Relaxed structures: amorphous SiO2/HfO2 with an oxide layer of 50% Sr and 50% Th

Each slab has the added oxide between SiO2 below and HfO2 above. Learned potentials melted, quenched and relaxed it. DFT then relaxed only its middle, for up to 12 steps.

A slab (Hf24O108Si24Sr4Th4), relaxed in r2SCAN:
164
Lattice="10.5 0 0 0 10.5 0 0 0 29" pbc="T T F"
O 0.8 4.905 5.097
O 2.121 7.28 5.081
O 0.813 2.128 5.442
O 3.674 9.359 5.386
O 4.831 1.484 5.49
O 10.127 7.461 5.452
O 3.021 3.514 5.557
Si 0.868 6.426 5.664
O 6.137 9.443 5.721
Si 1.425 3.586 5.845
O 0.05 10.174 5.855
Si 4.831 10.38 5.964
Si 3.241 7.932 6.052
Si 4.372 2.923 6.246
O 5.405 4.219 6.23
O 4.287 6.705 6.237
Si 9.913 8.779 6.405
O 6.742 6.724 6.473
Si 0.687 0.964 6.592
O 8.355 8.876 6.635
Si 6.857 8.357 6.717
Si 5.452 5.758 6.844
O 2.126 0.716 7.335
O 1.055 6.288 7.283
O 1.073 3.748 7.42
O 2.691 8.242 7.57
O 4.603 10.493 7.557
O 10.264 1.556 7.816
O 4.023 2.496 7.789
O 0.096 8.623 7.867
Si 3.498 0.993 8.187
Si 1.317 7.613 8.173
O 6.269 8.581 8.203
O 5.309 5.519 8.45
Si 0.381 2.865 8.575
O 9.651 3.754 9.047
O 7.759 5.618 9.389
O 3.237 0.663 9.745
O 1.485 2.498 9.677
Si 6.176 5.775 9.791
O 1.306 7.44 9.772
Si 6.193 8.696 9.822
Si 8.919 4.719 10.086
O 1.932 5.037 10.311
O 5.79 7.228 10.331
O 7.618 9.142 10.431
O 5.116 9.688 10.461
Sr 0.577 9.993 10.627
O 9.954 5.731 10.801
Si 1.971 3.531 10.878
Si 1.018 6.262 10.923
O 5.865 4.772 10.995
O 8.247 3.705 11.136
Si 3.793 10.34 11.093
O 3.425 3.191 11.445
O 9.793 8.371 11.622
O 2.627 9.415 11.645
O 0.746 3.317 11.877
Si 6.849 3.87 11.942
Si 8.286 8.771 11.883
O 6.017 2.472 11.993
O 4.155 0.857 12.328
O 1.302 6.57 12.443
Si 4.438 2.461 12.477
O 7.436 7.618 12.67
O 8.281 10.123 12.827
O 10.258 1.172 13.052
Si 0.45 2.646 13.327
O 7.211 4.46 13.36
Sr 9.438 6.043 13.521
Sr 2.289 8.181 13.902
Si 9.496 10.484 13.882
O 4.53 2.982 13.993
O 9.862 3.603 14.005
O 1.846 2.465 14.055
Si 6.697 7.838 14.201
O 5.744 9.102 14.215
O 0.093 9.34 14.23
Sr 6.016 0.84 14.537
O 5.913 6.507 14.588
O 8.128 7.92 15.065
O 8.768 0.154 15.335
Th 6.106 4.472 15.43
O 0.703 7.395 15.871
O 7.423 2.446 16.045
Th 2.734 3.114 16.032
O 0.946 4.694 16.096
Hf 9.679 8.64 16.065
Th 9.527 3.423 16.265
O 4.105 5.016 16.266
O 8.071 5.264 16.254
O 4.541 1.581 16.493
O 0.656 1.808 16.548
Hf 0.995 6.204 17.545
Th 7.723 0.634 17.657
O 2.76 7.298 17.74
O 9.226 7.448 17.69
O 9.881 9.889 17.779
O 5.86 9.854 17.929
O 6.073 4.622 18.007
O 6.088 7.124 17.992
O 2.61 2.09 18.122
O 2.557 10.097 18.14
O 2.475 4.783 18.173
O 9.772 4.917 18.185
Hf 4.287 6.009 18.201
Hf 0.905 0.855 18.344
Hf 7.795 5.992 18.26
Hf 4.343 0.855 18.41
O 9.217 2.147 18.395
O 6.318 1.81 18.783
O 0.789 7.463 19.337
Hf 2.554 8.584 19.495
Hf 6.042 8.575 19.538
Hf 9.567 8.598 19.55
Hf 2.524 3.459 19.679
Hf 5.917 3.499 19.673
Hf 9.775 3.605 19.722
O 4.283 7.478 19.74
O 0.827 2.237 19.826
O 7.87 7.369 19.826
O 7.886 9.956 19.845
O 4.237 2.309 19.904
O 7.826 4.521 19.982
O 4.322 4.831 20.01
O 0.742 9.96 20.058
O 4.369 9.986 20.075
O 0.868 4.736 20.198
O 2.577 3.578 21.732
O 6.074 3.58 21.733
O 9.575 3.575 21.736
O 2.576 8.826 21.747
O 6.074 8.828 21.748
O 9.575 8.824 21.746
O 9.576 0.847 21.94
O 2.576 0.852 21.935
O 6.079 0.853 21.937
O 2.575 6.104 21.932
O 6.081 6.104 21.937
O 9.578 6.102 21.933
Hf 0.826 4.99 22.218
Hf 4.327 4.992 22.218
Hf 7.829 4.99 22.221
Hf 0.828 10.238 22.231
Hf 4.327 10.24 22.231
Hf 7.825 10.238 22.233
Hf 2.578 2.329 23.317
Hf 6.077 2.328 23.318
Hf 9.578 2.324 23.319
Hf 2.577 7.571 23.327
Hf 6.079 7.573 23.328
Hf 9.578 7.571 23.327
O 0.827 1.18 23.749
O 4.327 1.181 23.748
O 0.83 3.619 23.688
O 4.323 3.62 23.688
O 7.823 3.617 23.69
O 0.826 6.424 23.748
O 4.327 6.425 23.747
O 0.827 8.866 23.703
O 4.325 8.866 23.703
O 7.822 8.864 23.704
O 7.827 1.179 23.753
O 7.832 6.424 23.751

A slab (Hf24O108Si24Sr4Th4), relaxed in r2SCAN:
164
Lattice="10.5 0 0 0 10.5 0 0 0 29" pbc="T T F"
O 8.537 1.519 5.046
O 7.318 6.586 5.148
O 7.627 9.33 5.083
O 8.149 4.062 5.321
O 9.685 7.836 5.278
O 0.241 3.421 5.389
O 1.026 5.926 5.553
Si 9.214 2.897 5.705
O 5.529 4.662 5.693
Si 8.112 7.9 5.713
Si 7.677 0.293 5.777
O 2.837 4.144 5.94
Si 7.079 5.138 5.883
Si 0.442 7.311 6.131
O 6.146 0.677 6.21
Si 1.261 4.443 6.19
O 1.574 8.473 6.397
Si 4.309 4.074 6.619
O 4.557 2.524 6.931
O 8.451 0.153 7.195
O 9.367 2.627 7.303
O 7.882 7.853 7.334
Si 5.653 1.527 7.53
O 7.405 5.312 7.474
O 10.353 6.924 7.582
O 3.285 7.091 7.695
O 0.984 4.418 7.81
Si 2.449 8.462 7.78
Si 8.473 1.536 8.063
O 7.002 2.208 8.133
O 4.376 4.827 8.053
O 3.362 9.729 8.128
Si 7.291 6.694 8.323
O 5.745 7.101 8.471
O 2.053 1.84 8.592
Si 4.351 6.326 8.629
O 4.839 0.958 8.766
Si 3.255 0.714 9
Si 1.354 3.339 8.999
Si 10.489 7.479 9.101
O 1.52 8.15 9.108
O 9.065 0.987 9.472
O 9.737 8.826 9.598
O 8.02 6.673 9.705
O 0.028 3.468 9.939
O 2.458 4.111 9.86
O 4.243 5.955 10.241
O 0.076 6.239 10.179
Si 9.097 10.105 10.338
O 3.248 0.805 10.641
O 7.603 9.627 10.74
Si 3.644 4.506 10.822
Si 10.085 4.761 10.869
O 4.584 3.199 10.99
O 5.821 0.899 11.334
Si 4.399 1.629 11.529
O 8.607 4.585 11.478
O 9.888 10.432 11.729
Sr 6.852 6.597 11.772
Si 6.664 10.168 11.958
O 3.064 5.033 12.217
Sr 1.368 7.105 12.216
O 0.442 4.847 12.26
O 5.881 8.956 12.616
O 7.668 0.368 13.096
O 4.082 1.667 13.096
Si 9.322 0.411 13.216
O 9.863 1.866 13.649
Th 9.274 4.246 13.764
Si 3.388 5.133 13.82
O 5.005 5.055 13.917
O 7.678 5.655 13.887
O 10.255 7.106 14.057
O 2.663 6.53 14.196
O 9.746 9.692 14.223
O 2.734 3.911 14.679
Si 9.325 8.224 14.842
Th 4.866 2.688 14.977
O 7.737 8.042 14.993
Sr 5.872 9.584 15.058
O 7.524 3.323 15.163
Sr 1.176 2.244 15.843
Th 6.491 5.977 15.772
O 3.678 1.146 16.12
O 6.452 1.233 16.083
O 10.204 4.54 16.073
Th 1.301 6.584 16.061
O 5.07 7.595 16.063
Si 7.788 2.125 16.244
O 9.147 1.24 16.313
O 9.946 8.015 16.346
O 4.917 4.364 16.427
O 2.469 8.289 16.804
O 7.941 2.885 17.729
O 2.813 5.919 17.835
O 8.11 6.173 17.777
Hf 4.094 7.799 17.859
O 2.778 2.832 17.96
O 8.04 9.616 18.038
O 5.049 9.67 18.004
Hf 4.147 1.042 18.077
O 0.064 2.603 18.12
O 5.335 2.631 18.224
Hf 9.465 4.468 18.163
O 5.41 6.139 18.158
O 0.183 6.231 18.161
O 0.118 9.704 18.186
Hf 9.356 0.788 18.354
Hf 4.156 4.385 18.368
Hf 9.313 7.977 18.351
O 2.596 0.699 19.314
O 2.657 7.961 19.521
Hf 6.574 9.63 19.535
Hf 1.496 2.677 19.566
Hf 6.785 2.707 19.605
Hf 1.611 6.138 19.63
Hf 6.806 6.172 19.597
O 7.892 1.001 19.704
O 7.982 4.424 19.682
Hf 1.446 9.577 19.667
O 7.897 7.869 19.809
O 0.164 4.406 19.936
O 2.693 4.425 19.924
O 5.371 0.856 20.015
O 5.388 7.942 19.992
O 0.159 0.932 20.081
O 5.426 4.413 20.052
O 0.109 7.907 20.063
O 1.286 2.653 21.707
O 6.534 2.658 21.686
O 1.285 6.158 21.71
O 6.532 6.162 21.689
O 1.286 9.66 21.708
O 6.532 9.669 21.685
O 4.005 2.66 21.89
O 9.259 2.655 21.894
O 4.003 6.162 21.887
O 9.259 6.159 21.897
O 4.003 9.661 21.888
O 9.259 9.658 21.892
Hf 5.122 0.911 22.169
Hf 10.377 0.907 22.189
Hf 5.121 4.412 22.17
Hf 10.374 4.407 22.192
Hf 5.12 7.913 22.168
Hf 10.375 7.909 22.191
Hf 2.541 2.658 23.289
Hf 7.782 2.656 23.275
Hf 2.541 6.159 23.289
Hf 7.782 6.16 23.276
Hf 2.541 9.659 23.29
Hf 7.782 9.66 23.274
O 6.49 0.916 23.646
O 6.489 4.413 23.643
O 6.49 7.918 23.639
O 1.246 0.911 23.666
O 3.69 0.908 23.706
O 8.932 0.906 23.708
O 1.244 4.408 23.666
O 3.688 4.411 23.704
O 8.928 4.406 23.707
O 1.245 7.91 23.666
O 3.689 7.909 23.705
O 8.929 7.91 23.709

A slab (Hf24O108Si24Sr4Th4), relaxed in r2SCAN:
164
Lattice="10.5 0 0 0 10.5 0 0 0 29" pbc="T T F"
O 0.289 7.352 5.099
O 8.168 8.371 5.098
O 5.524 9.154 5.229
O 7.539 0.433 5.257
O 8.546 5.795 5.307
O 2.95 8.216 5.304
O 7.878 3.098 5.633
Si 9.219 7.242 5.632
Si 7.068 9.426 5.699
O 3.415 0.221 5.959
O 9.895 1.526 6.026
O 10.325 4.081 6.004
Si 1.636 7.568 6.025
Si 4.06 9.236 5.958
Si 8.265 1.59 6.134
Si 8.732 4.411 6.125
O 1.94 2.366 6.152
Si 0.412 2.685 6.569
O 2.099 6.208 6.798
Si 2.875 1.327 7.003
O 9.375 7.399 7.249
O 1.203 8.597 7.215
O 7.112 9.356 7.331
O 4.313 8.902 7.51
O 4.19 2.051 7.649
O 7.849 1.303 7.713
O 8.316 4.594 7.669
Si 10.303 8.498 8.012
O 9.588 9.929 7.963
O 1.874 0.763 8.193
O 0.317 2.795 8.198
O 5.764 4.244 8.198
O 3.12 4.274 8.223
Si 2.657 5.803 8.273
Si 8.041 10.284 8.299
Si 4.426 3.384 8.552
O 3.954 6.67 8.729
Si 7.228 4.395 8.855
Si 4.524 8.163 8.937
Si 0.963 1.702 9.204
O 1.51 5.926 9.401
O 0.085 8.164 9.551
O 7.279 5.727 9.726
O 5.975 7.944 9.653
O 7.693 10.104 9.843
O 3.607 9.006 9.936
O 10.119 1.204 9.997
O 7.249 3.163 9.95
O 4.557 3.146 10.156
Si 0.808 6.994 10.395
O 1.873 2.187 10.486
Si 6.49 6.752 10.677
Si 5.974 2.728 10.905
O 5.9 1.118 10.976
O 10.153 6.209 11.17
Si 7.157 0.153 11.274
O 1.917 7.616 11.392
Si 2.919 8.927 11.395
Si 9.748 1.794 11.467
O 2.083 10.287 11.479
O 9.805 3.378 11.745
O 5.298 6.308 11.659
O 7.701 7.159 11.751
O 8.332 1.158 11.887
Si 1.926 1.311 11.925
O 5.901 3.445 12.329
Sr 3.426 4.318 12.351
Si 9.156 6.697 12.358
O 6.952 9.593 12.419
O 0.362 1.21 12.51
O 3.922 8.859 12.601
O 2.821 2.061 12.975
Si 10.073 4.042 13.243
O 8.927 5.28 13.193
O 9.826 7.733 13.326
O 1.053 4.549 13.55
Th 5.655 7.94 13.569
Sr 9.161 9.973 13.736
Th 7.041 3.992 14.283
O 9.352 3.158 14.399
O 6.312 6.035 14.83
O 3.923 7.196 14.875
O 7.008 1.853 15.124
Sr 0.918 6.561 15.212
O 5.662 9.325 15.299
O 10.159 0.676 15.49
Sr 1.707 1.909 15.465
O 4.831 3.856 15.5
O 1.415 8.867 15.582
O 8.575 8.873 15.836
O 3.805 0.868 16.124
Hf 5.386 1.989 16.349
Hf 4.762 5.835 16.261
Hf 8.981 2.086 16.472
O 7.551 3.872 16.531
Th 3.471 9.036 16.479
Hf 10.422 9.418 16.841
Hf 6.953 9.158 16.9
O 0.116 2.993 17.028
O 2.896 6.402 16.99
O 5.553 7.624 17.177
O 6.274 0.464 17.395
O 10.335 7.356 17.402
O 8.962 0.309 17.547
O 1.503 0.153 17.589
O 5.585 5.395 18.086
O 5.548 2.63 18.285
Hf 7.152 4.147 18.416
O 8.519 2.563 18.597
O 1.842 4.509 18.643
O 8.923 5.162 18.558
O 2.559 8.505 18.604
O 7.898 8.722 18.743
Hf 2.114 6.448 18.881
O 5.197 9.278 18.972
Hf 9.203 7.134 19.113
Th 0.037 3.58 19.236
Hf 5.39 0.735 19.277
Hf 5.528 7.292 19.309
O 10.399 9.123 19.282
Hf 8.946 0.07 19.477
Hf 1.787 10.152 19.462
O 3.472 0.785 19.898
O 0.201 1.107 19.935
O 3.809 6.449 19.925
O 7.227 6.422 19.933
O 0.333 6.301 19.971
O 7.181 0.779 20.065
O 1.955 2.518 21.608
O 5.452 2.514 21.606
O 8.955 2.512 21.606
O 1.947 7.766 21.602
O 5.454 7.763 21.604
O 8.957 7.763 21.604
O 1.953 5.239 21.797
O 5.455 5.238 21.797
O 8.954 5.234 21.793
O 1.954 10.491 21.798
O 5.454 10.487 21.796
O 8.954 10.487 21.795
Hf 0.205 1.107 22.089
Hf 3.705 1.108 22.09
Hf 7.205 1.105 22.088
Hf 0.203 6.357 22.086
Hf 3.704 6.355 22.085
Hf 7.206 6.354 22.086
Hf 1.953 3.772 23.19
Hf 5.454 3.77 23.189
Hf 8.954 3.77 23.188
Hf 1.952 9.02 23.186
Hf 5.453 9.02 23.186
Hf 8.954 9.019 23.187
O 0.204 2.479 23.561
O 3.705 2.48 23.562
O 7.203 2.478 23.558
O 0.202 4.921 23.615
O 3.703 4.922 23.615
O 7.205 4.921 23.616
O 0.203 7.728 23.56
O 3.7 7.73 23.553
O 7.206 7.729 23.556
O 0.203 10.171 23.616
O 3.704 10.17 23.615
O 7.203 10.169 23.615

A slab (Hf24O108Si24Sr4Th4), relaxed in r2SCAN:
164
Lattice="10.5 0 0 0 10.5 0 0 0 29" pbc="T T F"
O 8.62 4.161 5.011
O 5.714 4.137 5.204
O 0.747 5.16 5.169
O 2.702 7.331 5.297
O 5.277 7.773 5.483
O 3.892 2.138 5.631
O 7.341 6.293 5.621
Si 7.195 4.681 5.682
Si 10.064 4.243 5.831
O 3.81 9.864 5.809
O 3.202 4.806 5.92
Si 2.022 5.938 5.886
Si 4.367 3.67 6.054
Si 3.845 8.242 6.051
O 0.061 2.708 6.18
Si 6.628 7.547 6.337
O 7.486 8.92 6.269
O 9.301 0.423 6.45
Si 3.911 0.792 6.589
Si 8.727 9.537 7.101
O 7.202 4.192 7.22
O 9.757 8.275 7.183
Si 9.943 1.676 7.304
O 9.688 4.899 7.282
O 1.394 6.51 7.269
O 2.667 0.768 7.6
O 5.21 1.019 7.585
O 4.679 3.568 7.644
O 3.847 7.892 7.655
O 6.277 7.185 7.904
Si 0.535 7.675 7.989
Si 8.517 4.153 8.139
O 1.433 8.998 8.233
O 8.979 2.593 8.256
O 0.371 0.977 8.436
Si 1.675 0.043 8.637
Si 5.148 2.332 8.572
O 8.257 10.079 8.551
Si 4.896 7.31 8.762
O 6.636 2.004 9.243
O 3.93 6.146 9.497
O 8.866 4.788 9.596
Si 7.681 0.729 9.652
O 4.108 2.135 9.837
O 1.28 5.147 9.81
O 5.347 8.269 9.956
O 2.24 0.252 10.122
Si 0.28 7.782 10.303
O 8.876 1.323 10.534
Si 10.268 5.027 10.454
Si 2.559 6.084 10.459
O 1.882 7.583 10.569
O 10.229 9.231 10.57
O 7.006 10.201 10.743
Si 3.526 0.947 10.82
O 9.965 6.544 11.06
Si 5.746 9.264 11.197
O 4.512 10.299 11.274
O 10.342 3.965 11.662
O 2.774 5.65 11.964
Th 9.618 0.172 12.249
O 3.019 1.618 12.206
O 7.863 4.354 12.4
O 6.116 8.468 12.505
Sr 7.8 6.861 12.603
O 5.892 2.591 13.009
Sr 3.717 3.823 12.987
Si 9.353 3.809 12.968
O 9.661 8.414 13.048
O 1.094 0.222 13.339
O 9.242 2.249 13.382
Si 6.685 3.867 13.464
Si 2.342 1.172 13.657
O 5.672 5.097 13.847
O 9.795 4.957 14.053
O 1.901 2.615 14.244
Sr 1.337 6.544 14.162
Si 9.421 8.633 14.65
O 9.019 10.245 14.703
O 3.29 0.485 14.784
O 7.596 3.763 14.835
O 8.181 7.636 14.978
O 3.106 4.753 15.293
O 0.275 8.352 15.461
O 6.203 0.132 15.728
Th 7.959 1.636 15.727
O 10.27 2.621 15.945
Hf 5.107 4.802 15.949
O 5.343 2.735 15.959
Sr 0.739 0.177 16.091
Hf 1.547 3.618 16.067
Hf 8.731 5.061 16.083
Th 6.195 8.249 16.135
O 6.872 5.864 16.25
Hf 4.457 1.006 16.43
O 0.392 5.471 16.358
O 4.459 6.694 16.627
O 2.515 2.047 17.004
O 8.309 3.505 17.301
O 4.526 9.564 17.341
O 8.793 0.6 17.506
O 7.623 8.486 17.688
O 4.958 4.474 17.976
O 8.96 5.811 18.052
O 1.52 4.066 18.152
O 1.449 0.163 18.381
Hf 0.569 5.938 18.391
O 5.057 1.325 18.488
Hf 4.155 6.349 18.632
O 2.281 7.187 18.68
Hf 1.612 2.179 18.937
O 5.503 7.712 19.113
O 10.336 7.735 19.152
Hf 5.08 9.79 19.241
Hf 8.593 3.986 19.31
Hf 8.646 0.854 19.404
O 10.034 2.362 19.403
Hf 5.107 3.19 19.538
Th 8.053 7.503 19.52
Hf 1.385 9.048 19.521
O 7.202 2.44 19.578
O 3.311 2.345 19.882
O 3.737 4.982 20.045
O 10.253 5.044 20.022
O 7.05 5.177 19.985
O 3.299 9.819 20.048
O 7.013 10.074 19.977
O 10.187 10.15 20.098
O 1.618 3.589 21.646
O 5.116 3.594 21.644
O 8.625 3.589 21.646
O 1.621 8.838 21.654
O 5.12 8.843 21.652
O 8.629 8.838 21.655
O 1.617 0.866 21.849
O 5.118 0.868 21.844
O 8.621 0.865 21.848
O 1.619 6.117 21.847
O 5.121 6.121 21.839
O 8.621 6.117 21.844
Hf 3.37 5.006 22.128
Hf 6.87 5.007 22.127
Hf 10.37 5.004 22.132
Hf 3.367 10.255 22.137
Hf 6.868 10.255 22.136
Hf 10.37 10.252 22.14
Hf 1.617 2.344 23.234
Hf 5.117 2.344 23.228
Hf 8.619 2.341 23.232
Hf 1.621 7.589 23.238
Hf 5.122 7.591 23.234
Hf 8.623 7.588 23.237
O 3.367 3.639 23.603
O 6.867 3.638 23.598
O 10.368 3.637 23.608
O 3.369 8.887 23.61
O 6.872 8.886 23.608
O 10.373 8.885 23.617
O 3.369 1.198 23.659
O 6.866 1.198 23.657
O 10.367 1.196 23.662
O 3.374 6.444 23.656
O 6.87 6.444 23.655
O 10.37 6.442 23.66

A slab (Hf24O108Si24Sr4Th4), relaxed in r2SCAN:
164
Lattice="10.5 0 0 0 10.5 0 0 0 29" pbc="T T F"
O 6.755 5.609 5.104
O 3.919 6.022 5.094
O 9.316 6.219 5.112
O 10.026 8.776 5.111
O 8.464 3.611 5.279
O 1.366 6.71 5.277
O 8.96 0.891 5.493
Si 8.218 5.173 5.678
Si 10.4 7.28 5.678
O 2.693 2.35 5.791
O 5.055 3.831 5.845
Si 5.292 5.45 5.778
O 0.951 0.298 5.958
Si 9.948 10.167 5.961
Si 2.692 6.386 6.129
Si 8.991 2.382 6.198
O 4.995 1.237 6.486
Si 4.161 2.634 6.463
O 0.071 2.704 6.47
Si 1.38 1.749 6.557
O 3.12 7.67 7.023
O 5.401 6.365 7.145
O 5.299 9.043 7.097
O 2.547 5.173 7.222
O 8.339 5.241 7.297
O 10.437 7.407 7.309
O 9.418 9.768 7.459
Si 5.199 0.071 7.612
O 8.08 2.36 7.552
Si 4.609 7.704 7.68
O 3.86 3.095 7.985
O 1.715 1.569 8.12
O 6.625 0.3 8.319
Si 9.597 8.398 8.309
Si 3.162 4.442 8.55
O 3.906 0.121 8.59
O 8.208 7.57 8.578
Si 8.342 5.941 8.737
Si 7.568 1.522 8.809
Si 2.622 0.898 9.284
O 4.328 5.191 9.346
O 4.746 7.72 9.315
O 1.989 4.314 9.637
O 9.599 5.325 9.56
O 7.031 5.524 9.587
O 8.838 0.986 9.671
O 6.687 2.479 9.788
O 10.141 8.575 9.813
O 1.939 10.228 10.173
Si 4.346 6.471 10.293
O 2.666 2.055 10.452
O 2.901 6.768 10.935
Si 1.938 3.448 11.021
Si 9.836 4.953 11.133
Si 7.106 5.849 11.16
Si 8.912 0.667 11.258
O 0.295 3.64 11.342
Si 6.463 2.208 11.376
O 5.484 6.168 11.477
O 7.731 7.285 11.537
O 5.483 0.917 11.606
O 8.2 9.767 11.607
Si 1.453 10.342 11.717
O 10.427 0.448 11.781
O 8.25 4.764 11.757
O 10.392 6.273 11.838
Hf 9.634 8.101 11.761
O 8 1.837 11.966
O 1.26 8.71 12.133
Si 2.638 7.729 12.241
O 3.854 8.78 12.167
O 5.857 3.376 12.276
O 2.814 3.698 12.344
Th 6.001 9.203 12.293
O 2.302 0.584 12.831
Th 3.983 1.996 13.405
O 2.624 6.781 13.493
O 9.265 8.201 13.771
Sr 4.841 5.52 13.944
O 6.026 7.835 13.923
Sr 7.817 3.438 14.099
O 5.785 0.228 14.243
O 8.451 0.889 14.806
O 5.316 3.063 14.902
Hf 7.829 7.475 14.94
O 7.046 5.623 14.999
O 0.616 5.357 15.141
Si 7.061 0.237 15.298
Hf 2.066 6.771 15.5
Sr 0.068 9.82 15.5
O 3.107 1.99 15.648
O 2.139 8.693 15.566
O 7.253 9.224 15.807
O 3.838 6.257 15.945
O 0.163 1.707 16.078
Sr 4.589 8.684 16.226
O 8.691 3.751 16.381
O 6.812 1.323 16.541
O 8.829 6.778 16.544
Hf 4.901 2.22 16.743
Hf 10.203 5.236 16.817
Hf 8.865 1.758 16.961
Hf 1.759 2.133 17.16
O 4.597 0.332 17.423
Th 7.082 5.427 17.532
O 1.098 6.672 17.487
O 9.474 10.393 17.694
O 5.644 3.743 17.828
O 0.77 3.773 17.844
O 5.882 7.249 17.803
O 1.649 0.475 18.244
O 3.421 2.676 18.295
O 8.954 5.035 18.676
O 9.063 2.135 18.899
O 3.292 8.364 18.928
Hf 1.695 7.078 19.329
Hf 10.452 0.235 19.372
Th 3.944 0.184 19.485
O 3.369 5.761 19.468
Hf 4.901 7.266 19.528
Hf 10.161 3.746 19.621
Hf 4.514 3.903 19.577
O 5.925 5.424 19.939
O 5.315 2.046 20.045
O 0.742 8.93 19.975
O 0.773 2.023 20.116
O 0.736 5.469 20.101
O 5.587 9.089 20.069
O 4.589 0.253 21.696
O 9.84 0.258 21.694
O 4.593 3.753 21.697
O 9.843 3.759 21.695
O 4.595 7.258 21.699
O 9.847 7.251 21.697
O 1.864 0.252 21.89
O 7.114 0.254 21.893
O 1.868 3.753 21.892
O 7.118 3.754 21.891
O 1.873 7.252 21.89
O 7.12 7.251 21.892
Hf 0.75 2.003 22.177
Hf 6 2.004 22.18
Hf 0.752 5.504 22.181
Hf 6.004 5.503 22.181
Hf 0.753 9.001 22.177
Hf 6.001 9.002 22.181
Hf 3.335 0.251 23.279
Hf 8.585 0.253 23.278
Hf 3.336 3.75 23.28
Hf 8.587 3.753 23.28
Hf 3.339 7.252 23.282
Hf 8.589 7.252 23.28
O 4.627 2.002 23.649
O 9.877 2.006 23.646
O 4.63 5.5 23.65
O 9.879 9.005 23.645
O 2.187 2.001 23.706
O 7.437 2.005 23.707
O 2.189 5.503 23.71
O 7.44 5.503 23.709
O 9.881 5.503 23.652
O 2.188 9.001 23.706
O 4.63 9.004 23.654
O 7.439 9.002 23.707

A slab (Hf24O108Si24Sr4Th4), relaxed in r2SCAN:
164
Lattice="10.5 0 0 0 10.5 0 0 0 29" pbc="T T F"
O 10.09 9.16 5.134
O 9.346 1.275 5.218
O 10.116 6.56 5.203
O 9.196 4.045 5.349
O 2.081 8.043 5.443
Si 0.441 7.893 5.715
O 7.469 5.895 5.884
Si 9.2 10.285 5.91
Si 9.087 5.543 5.995
O 4.703 9.292 6.033
O 7.614 9.796 6.006
Si 9.341 2.633 6.139
O 5.853 1.203 6.2
O 4.55 5.86 6.19
Si 3.198 8.731 6.515
Si 6.062 10.117 6.545
O 5.995 3.833 6.661
Si 6.083 5.442 6.657
O 0.166 2.857 7.041
Si 6.465 2.39 7.143
O 8.076 2.392 7.118
O 2.293 9.936 7.11
O 10.027 10.475 7.315
Si 3.392 6.002 7.391
O 0.282 7.858 7.357
O 1.754 5.787 7.458
O 9.614 5.577 7.571
O 3.493 7.612 7.668
Si 1.002 10.329 8.009
O 6.267 6.156 8.1
Si 0.398 6.431 8.167
O 6.15 9.936 8.162
O 3.85 4.76 8.361
O 1.461 1.271 8.591
Si 0.568 2.601 8.583
O 6.029 2.026 8.661
O 1.626 3.67 9.139
Si 5.504 0.537 9.199
O 3.965 0.473 9.438
O 0.728 9.493 9.43
O 9.746 2.942 9.494
Si 3.027 4.236 9.638
Si 6.894 6.219 9.632
O 0.481 6.731 9.702
O 8.168 5.184 9.877
O 7.238 7.796 9.897
O 8.721 9.989 10.336
Si 9.171 4.066 10.537
O 2.609 5.529 10.543
O 3.864 3.248 10.607
O 6.23 10.432 10.556
Si 7.323 9.225 10.72
Si 10.228 9.538 10.72
O 5.809 5.74 10.774
Si 1.145 6.004 10.986
O 0.035 4.817 11.219
O 9.87 8.178 11.54
Sr 3.221 10.326 11.495
O 0.563 10.491 11.771
O 8.667 3.341 11.869
Si 3.592 3.28 12.225
O 1.344 6.898 12.314
O 7.097 8.832 12.28
Si 5.492 5.715 12.373
O 2.033 3.163 12.543
O 4.119 4.796 12.691
O 5.077 7.202 12.887
O 4.47 2.176 13.005
Si 10.45 7.595 12.971
Si 5.874 8.575 13.343
Sr 6.947 2.671 13.435
O 6.549 5.088 13.384
O 4.725 9.698 13.376
Si 0.581 0.035 13.463
Th 0.009 3.632 13.477
O 9.675 6.389 13.653
O 2.148 0.213 13.85
O 0.226 8.959 13.833
O 10.232 1.333 13.904
O 6.636 8.377 14.762
Th 3.989 0.793 15.027
O 6.242 0.938 14.973
O 8.834 3.667 14.995
O 1.335 4.608 15.035
Th 3.723 4.976 15.205
Sr 7.821 6.068 15.264
O 3.144 2.782 15.678
O 2.614 6.931 15.695
O 8.925 9.557 16.067
Hf 7.019 9.988 16.063
O 5.479 4.126 16.309
Hf 1.009 6.028 16.478
O 9.762 6.952 16.533
O 5.131 9.316 16.808
Th 9.283 2.676 17.025
O 0.698 1.633 17.157
O 2.9 4.934 17.34
O 7.208 1.494 17.408
O 3.508 0.856 17.516
Hf 2.24 2.881 17.559
Sr 2.615 8.777 17.556
O 0.414 4.339 17.724
Hf 9.384 8.504 17.806
O 7.719 4.187 17.891
O 6.939 6.852 17.928
O 0.461 9.621 17.912
Hf 5.995 3.126 17.978
O 7.475 9.439 18.114
O 1.279 6.901 18.316
Hf 5.703 8.326 18.403
O 4.029 3.166 18.657
O 4.149 7.152 18.746
O 9.24 1.631 19.119
Hf 3.834 5.264 19.22
O 9.235 6.917 19.285
Hf 0.492 0.49 19.369
Hf 7.531 0.527 19.401
Hf 7.683 5.604 19.358
Hf 3.791 1.079 19.518
O 1.958 1.989 19.473
Hf 0.336 5.593 19.459
O 5.841 1.706 19.56
O 5.788 4.663 19.683
O 2.361 9.966 19.845
O 5.662 9.648 19.9
O 9.262 9.726 19.903
O 9.232 4.424 19.954
O 2.125 4.666 19.955
O 0.468 0.439 21.529
O 3.979 0.434 21.533
O 7.479 0.438 21.53
O 0.463 5.687 21.526
O 3.979 5.684 21.527
O 7.467 5.689 21.529
O 0.468 3.163 21.719
O 3.971 3.158 21.717
O 7.469 3.162 21.721
O 0.474 8.413 21.715
O 3.976 8.411 21.721
O 7.475 8.412 21.726
Hf 2.22 4.277 22.007
Hf 5.72 4.281 22.012
Hf 9.218 4.281 22.01
Hf 2.225 9.529 22.012
Hf 5.727 9.529 22.015
Hf 9.224 9.533 22.012
Hf 0.469 1.696 23.111
Hf 3.972 1.696 23.112
Hf 7.471 1.696 23.112
Hf 0.471 6.947 23.106
Hf 3.973 6.943 23.109
Hf 7.473 6.944 23.113
O 2.222 0.404 23.479
O 5.728 0.406 23.484
O 9.225 0.405 23.486
O 2.22 2.845 23.537
O 5.718 2.847 23.541
O 9.219 2.848 23.539
O 2.221 5.654 23.471
O 5.722 5.654 23.485
O 9.218 5.655 23.481
O 2.222 8.094 23.537
O 5.722 8.095 23.543
O 9.227 8.097 23.539
